Relaxed structures: TiMnSe4

In TiMnSe4, every Mn atom was replaced by Mo or Re. Each began in the structure of TiMnSe4, and the atoms and the lattice relaxed within its symmetry.

TiMnSe4 (P2/m), spin-polarized, relaxed in r2SCAN+rVV10 (VASP):
{"group": "P2/m", "cell": {"a": 5.992, "b": 3.555, "c": 6.099, "beta": 90.5}, "sites": [["Mn", "1a", 0, 0, 0], ["Se", "2m", 0.2512, 0, 0.6728], ["Se", "2n", 0.243, 0.5, 0.1617], ["Ti", "1f", 0, 0.5, 0.5]]}

TiMoSe4 (P2/m), unstable to distortion according to a learned potential, relaxed in rev-vdW-DF2 (VASP):
{"group": "P2/m", "cell": {"a": 5.894, "b": 3.41, "c": 6.168, "beta": 90.18}, "sites": [["Mo", "1a", 0, 0, 0], ["Se", "2m", 0.3348, 0, 0.7373], ["Se", "2n", 0.1684, 0.5, 0.2649], ["Ti", "1e", 0.5, 0.5, 0]]}

TiMoSe4 (P2/m), unstable to distortion according to a learned potential, relaxed in r2SCAN+rVV10 (VASP):
{"group": "P2/m", "cell": {"a": 5.934, "b": 3.429, "c": 6.232, "beta": 90.1}, "sites": [["Mo", "1a", 0, 0, 0], ["Se", "2m", 0.3349, 0, 0.7439], ["Se", "2n", 0.1677, 0.5, 0.2581], ["Ti", "1e", 0.5, 0.5, 0]]}

TiReSe4 (P2/m), unstable to distortion according to a learned potential, relaxed in r2SCAN+rVV10 (VASP):
{"group": "P2/m", "cell": {"a": 5.873, "b": 3.388, "c": 6.26, "beta": 90.25}, "sites": [["Re", "1a", 0, 0, 0], ["Se", "2m", 0.3333, 0, 0.7432], ["Se", "2n", 0.1657, 0.5, 0.2558], ["Ti", "1e", 0.5, 0.5, 0]]}

TiReSe4 (P2/m), held on the lattice of TiMnSe4, relaxed in rev-vdW-DF2 (VASP):
{"group": "P2/m", "cell": {"a": 5.943, "b": 3.483, "c": 6.002, "beta": 90.6}, "sites": [["Re", "1a", 0, 0, 0], ["Se", "2m", 0.3331, 0, 0.7349], ["Se", "2n", 0.1656, 0.5, 0.2648], ["Ti", "1e", 0.5, 0.5, 0]]}

TiReSe4 (P2/m), held on the lattice of TiMnSe4, relaxed in r2SCAN+rVV10 (VASP):
{"group": "P2/m", "cell": {"a": 5.99, "b": 3.556, "c": 6.098, "beta": 90.51}, "sites": [["Re", "1a", 0, 0, 0], ["Se", "2m", 0.2565, 0, 0.6682], ["Se", "2n", 0.2562, 0.5, 0.1631], ["Ti", "1f", 0, 0.5, 0.5]]}
